Relaxed structures: Pa-3 SrN2O6(100) on Fd-3m Si(100)

1 cell of SrN2O6(100) on 4 of Si(100), with [010] along [011]; the film is strained by +0.0% and +0.0% in the plane and +0.6% along its normal. The learned potential PET-MAD placed the film on the substrate, for up to three pairs of terminations. DFT then relaxed up to 6 Å on each side of the interface, with the rest of the substrate held and the rest of the film rigid, and the same atoms of each slab alone.

The strained slab of Pa-3 SrN2O6(100) alone (20 N, 60 O and 10 Sr atoms), relaxed in r2SCAN+rVV10:
90
Lattice="7.6806 0 0 0 7.6806 0 0 0 33.6" pbc="T T F"
O 3.44 2.14 7.181
O 3.643 5.968 7.208
O 5.17 3.449 7.394
O 1.914 7.275 7.45
N 4.074 3.023 7.78
N 3.027 6.861 7.806
O 3.565 3.505 8.857
O 3.56 7.361 8.863
O 7.086 0.06 9.111
Sr 1.707 1.609 9.112
O 0.036 3.872 9.077
Sr 5.415 5.445 9.09
N 6.633 0.465 10.21
N 0.499 4.312 10.161
O 1.458 3.738 10.717
O 7.67 5.325 10.693
O 7.141 1.468 10.764
O 5.682 7.55 10.76
O 3.308 1.448 11.229
O 5.292 3.737 11.234
O 3.793 5.306 11.184
O 1.82 7.552 11.272
N 4.279 4.286 11.725
N 2.841 0.411 11.753
O 3.751 3.818 12.758
O 3.407 7.586 12.751
Sr 5.456 1.618 12.927
Sr 1.618 5.45 12.927
O 7.679 3.307 13.03
O 7.173 6.958 13.049
N 0.412 2.806 14.111
N 6.597 6.637 14.116
O 1.473 3.204 14.629
O 5.734 7.397 14.614
O 7.434 1.909 14.684
O 6.878 5.548 14.668
O 3.608 1.915 15.034
O 5.31 3.218 15.079
O 3.011 5.568 15.058
O 1.903 7.394 15.1
N 4.255 2.816 15.61
N 2.762 6.659 15.622
O 3.842 3.307 16.695
O 3.347 6.964 16.694
Sr 1.622 1.618 16.79
Sr 5.466 5.454 16.791
O 7.592 3.949 16.904
O 7.069 7.605 16.896
N 6.656 0.423 17.977
N 0.487 4.271 17.973
O 5.6 0.026 18.503
O 7.324 1.324 18.535
O 1.348 3.516 18.481
O 0.215 5.361 18.527
O 1.772 0.007 18.933
O 3.489 1.325 18.901
O 4.044 5.359 18.905
O 5.185 3.52 18.968
N 2.822 0.419 19.456
N 4.322 4.277 19.471
O 3.75 3.957 20.542
O 3.232 7.598 20.535
Sr 5.456 1.618 20.656
Sr 1.618 5.45 20.657
O 7.679 3.307 20.759
O 7.173 6.958 20.778
N 0.471 2.8 21.799
N 6.639 6.548 21.831
O 7.638 1.767 22.28
O 1.457 3.33 22.349
O 5.625 7.123 22.292
O 7.12 5.56 22.438
O 3.815 1.726 22.846
O 5.252 3.335 22.862
O 3.258 5.585 22.918
O 1.79 7.164 22.886
N 4.31 2.723 23.415
N 2.74 6.588 23.45
Sr 1.518 1.599 24.478
O 3.866 3.111 24.518
Sr 5.494 5.455 24.516
O 3.188 7.018 24.538
O 7.273 7.439 24.725
O 7.356 3.504 24.75
N 0.225 4.037 25.781
N 6.843 0.184 25.856
O 1.343 3.639 26.135
O 5.763 7.435 26.273
O 7.292 4.93 26.374
O 7.524 1.01 26.467
